Relaxed surfaces of NiCu2Cl6 (C2/m)

Miller indices refer to the conventional cell with roughly a = 19.6 Å, b = 3.4 Å, c = 7.1 Å, beta = 121.1°. A slab's termination, or an adsorbate's site, needn't be the most stable one. Unless it was free, the lattice is the bulk crystal's, which may come from another functional.

A (001) slab (24 Cl, 8 Cu and 4 Ni atoms), relaxed in r2SCAN+U:
36
Lattice="3.3633 0 0 0 19.5335 0 0 0 23.2063" pbc="T T F"
Cl 0 0.558 7.074
Cl 0 6.976 7.063
Cl 1.682 10.324 7.074
Cl 1.682 16.742 7.063
Cl 1.682 3.935 7.445
Cl 0 13.702 7.445
Cu 0 9.334 8.259
Cu 1.682 19.1 8.259
Ni 1.682 6.217 8.535
Ni 0 15.984 8.535
Cu 0 3.094 8.817
Cu 1.682 12.86 8.817
Cl 1.682 8.498 9.637
Cl 0 18.265 9.637
Cl 1.682 2.1 10
Cl 0 5.462 10.006
Cl 0 11.867 10
Cl 1.682 15.228 10.006
Cl 0 3.425 13.2
Cl 1.682 6.787 13.206
Cl 1.682 13.192 13.2
Cl 0 16.554 13.206
Cl 1.682 0.389 13.569
Cl 0 10.155 13.569
Cu 0 5.793 14.389
Cu 1.682 15.56 14.389
Ni 1.682 2.67 14.672
Ni 0 12.437 14.672
Cu 1.682 9.32 14.947
Cu 0 19.087 14.947
Cl 1.682 4.952 15.762
Cl 0 14.718 15.762
Cl 0 1.911 16.144
Cl 0 8.329 16.132
Cl 1.682 11.678 16.144
Cl 1.682 18.096 16.132

A (201) slab (24 Cl, 8 Cu and 4 Ni atoms), relaxed in r2SCAN+U:
36
Lattice="3.3633 0 0 -1.6817 14.6588 0 0 0 30.3043" pbc="T T F"
Cl 0 10.333 7.088
Cu 1.682 9.011 8.034
Cl 1.682 13.263 7.99
Cl 0 7.586 8.562
Ni 0 11.963 9.014
Cl 1.682 1.647 9.392
Cl 1.682 10.665 10.047
Cu 0 0.255 10.061
Cl 0 13.579 10.965
Cl 0 4.56 11.162
Cu 1.682 3.223 12.063
Cl 1.682 7.475 12.094
Cl 0 1.82 12.708
Ni 0 6.171 13.111
Cl 0 10.516 13.502
Cl 1.682 4.867 14.131
Cu 1.682 9.12 14.161
Cl 0 7.784 15.066
Cl 1.682 13.427 15.239
Cu 0 12.091 16.143
Cl 1.682 1.685 16.174
Cl 1.682 10.694 16.802
Ni 0 0.381 17.193
Cl 0 4.732 17.596
Cu 1.682 3.329 18.241
Cl 0 13.736 18.211
Cl 0 1.993 19.142
Cl 1.682 7.633 19.339
Cu 0 6.298 20.242
Cl 0 10.548 20.257
Cl 1.682 4.906 20.911
Ni 1.682 9.25 21.291
Cl 1.682 13.626 21.743
Cl 0 7.949 22.315
Cu 0 12.201 22.27
Cl 1.682 10.879 23.216

A (10-1) slab (48 Cl, 16 Cu and 8 Ni atoms), relaxed in r2SCAN+U:
72
Lattice="3.3633 0 0 0 34.2392 0 0 0 30.302" pbc="T T F"
Cl 0 2.433 7.332
Cl 0 19.553 7.332
Cl 1.682 16.298 8.354
Cl 1.682 33.418 8.354
Cu 1.682 1.774 8.699
Cu 1.682 18.893 8.699
Cl 0 13.545 9.719
Cl 0 30.664 9.719
Ni 0 16.067 9.996
Ni 0 33.186 9.996
Cl 0 1.459 10.292
Cl 0 18.578 10.292
Cl 1.682 10.196 10.506
Cl 1.682 27.316 10.506
Cu 1.682 13.219 11.298
Cu 1.682 30.339 11.298
Cl 1.682 15.829 11.633
Cl 1.682 32.948 11.633
Cl 0 7.041 11.685
Cl 0 24.161 11.685
Cu 0 9.691 11.964
Cu 0 26.81 11.964
Cl 0 12.661 12.739
Cl 0 29.781 12.739
Cl 1.682 4.335 13.143
Cl 1.682 21.454 13.143
Ni 1.682 6.866 13.331
Ni 1.682 23.985 13.331
Cl 1.682 9.386 13.547
Cl 1.682 26.506 13.547
Cl 0 1.064 14.101
Cl 0 18.183 14.101
Cu 0 4.061 14.734
Cu 0 21.181 14.734
Cl 0 6.694 14.976
Cl 0 23.813 14.976
Cl 1.682 15.07 15.326
Cl 1.682 32.189 15.326
Cu 1.682 0.583 15.568
Cu 1.682 17.702 15.568
Cl 1.682 3.58 16.201
Cl 1.682 20.7 16.201
Cl 0 12.377 16.755
Cl 0 29.497 16.755
Ni 0 14.898 16.971
Ni 0 32.017 16.971
Cl 0 0.309 17.159
Cl 0 17.429 17.159
Cl 1.682 9.102 17.563
Cl 1.682 26.222 17.563
Cu 1.682 12.073 18.338
Cu 1.682 29.192 18.338
Cl 1.682 14.722 18.617
Cl 1.682 31.842 18.617
Cl 0 5.935 18.669
Cl 0 23.054 18.669
Cu 0 8.544 19.004
Cu 0 25.664 19.004
Cl 0 11.567 19.796
Cl 0 28.687 19.796
Cl 1.682 3.185 20.01
Cl 1.682 20.305 20.01
Ni 1.682 5.697 20.306
Ni 1.682 22.816 20.306
Cl 1.682 8.219 20.583
Cl 1.682 25.339 20.583
Cu 0 2.87 21.603
Cu 0 19.99 21.603
Cl 0 5.465 21.948
Cl 0 22.585 21.948
Cl 1.682 2.211 22.97
Cl 1.682 19.331 22.97

A (100) slab (24 Cl, 8 Cu and 4 Ni atoms), relaxed in r2SCAN+U:
36
Lattice="3.3633 0 0 0 14.1659 0 0 0 28.2482" pbc="T T F"
Cl 0 6.475 7.009
Cl 0 13.558 7.009
Cu 1.682 0.862 7.401
Cl 0 2.487 7.389
Cu 1.682 7.945 7.401
Cl 0 9.57 7.389
Cl 1.682 4.346 9.83
Cl 1.682 11.429 9.83
Ni 0 2.697 9.909
Ni 0 9.78 9.909
Cl 1.682 1.039 9.997
Cl 1.682 8.122 9.997
Cl 0 2.885 12.435
Cl 0 9.968 12.435
Cu 1.682 4.498 12.473
Cu 1.682 11.581 12.473
Cl 0 6.022 12.734
Cl 0 13.105 12.734
Cl 1.682 4.28 15.514
Cl 1.682 11.363 15.514
Cl 1.682 0.334 15.813
Cu 0 5.804 15.775
Cl 1.682 7.417 15.813
Cu 0 12.887 15.775
Ni 1.682 0.522 18.339
Cl 0 2.18 18.252
Ni 1.682 7.605 18.339
Cl 0 9.263 18.252
Cl 0 5.956 18.418
Cl 0 13.039 18.418
Cu 0 2.358 20.848
Cu 0 9.441 20.848
Cl 1.682 0.732 20.859
Cl 1.682 7.815 20.859
Cl 1.682 3.827 21.24
Cl 1.682 10.91 21.24
